Relaxed point defects in TiTaC2 (R-3m)

Each is one defect in a periodic cell, named by the atoms that it adds and removes. Nearby atoms may have rearranged, and its site needn't be the most stable one. Unless it was free, the lattice is the bulk crystal's, which may come from another functional.

One C vacancy (C29Ta15Ti15), relaxed in r2SCAN:
59
Lattice="4.6713 -6.2929 -5.0697 3.1142 -7.1919 5.0697 -7.7855 -0.899 -5.0697" pbc="T T T"
Ti -3.114 -7.19 -10.132
Ta -1.491 -8.126 -7.66
Ta -3.115 -5.322 -7.664
C -1.56 -9.876 -6.318
C -0.014 -7.196 -6.318
C -4.665 -4.507 -6.323
Ti -0.006 -8.988 -5.06
Ti 1.571 -6.286 -5.092
Ti -3.123 -3.607 -5.067
Ti -1.468 -6.241 -5.006
C 1.553 -13.488 -3.813
C 0.002 -10.807 -3.805
C 3.117 -10.791 -3.813
C -1.563 -8.088 -3.835
C 1.576 -8.084 -3.807
C 4.672 -8.085 -3.812
C -3.113 -5.402 -3.834
C -0.012 -5.397 -3.823
C 3.12 -5.397 -3.811
C -4.687 -2.685 -3.806
C -1.562 -2.696 -3.818
Ta -3.114 -7.193 -2.568
Ta 3.056 -7.229 -2.6
Ta 3.099 -12.599 -2.522
Ta -1.561 -9.877 -2.513
Ta 1.572 -9.897 -2.515
Ta 4.68 -9.881 -2.533
Ta -0.01 -7.194 -2.507
Ta -4.661 -4.505 -2.512
Ta -1.565 -4.485 -2.518
Ta 1.561 -4.497 -2.54
Ta -3.103 -1.79 -2.529
C 4.675 -11.688 -1.253
C -3.117 -8.989 -1.255
C -4.67 -6.293 -1.253
C 1.572 -6.291 -1.252
C -0.002 -3.593 -1.253
C -1.558 -0.899 -1.25
C 1.548 -11.7 -1.248
C -0.003 -8.989 -1.246
C 3.123 -8.976 -1.249
C -1.559 -6.293 -1.248
C -3.114 -3.597 -1.244
Ti 3.104 -10.781 -0.011
Ti 6.228 -10.802 -0.014
Ti -1.553 -8.076 -0.002
Ti 1.575 -8.076 -0.009
Ti -3.095 -5.404 -0.005
Ti -0.011 -5.398 0.002
Ti -1.547 -2.707 -0.015
Ti 1.54 -2.692 -0.016
Ti 4.673 -8.197 0.057
Ti 3.019 -5.343 0.053
C 4.669 -9.878 1.242
C 3.122 -7.187 1.235
C 1.564 -4.501 1.24
C -0.001 -7.192 1.253
Ta 3.096 -8.983 2.538
Ta 1.551 -6.302 2.538
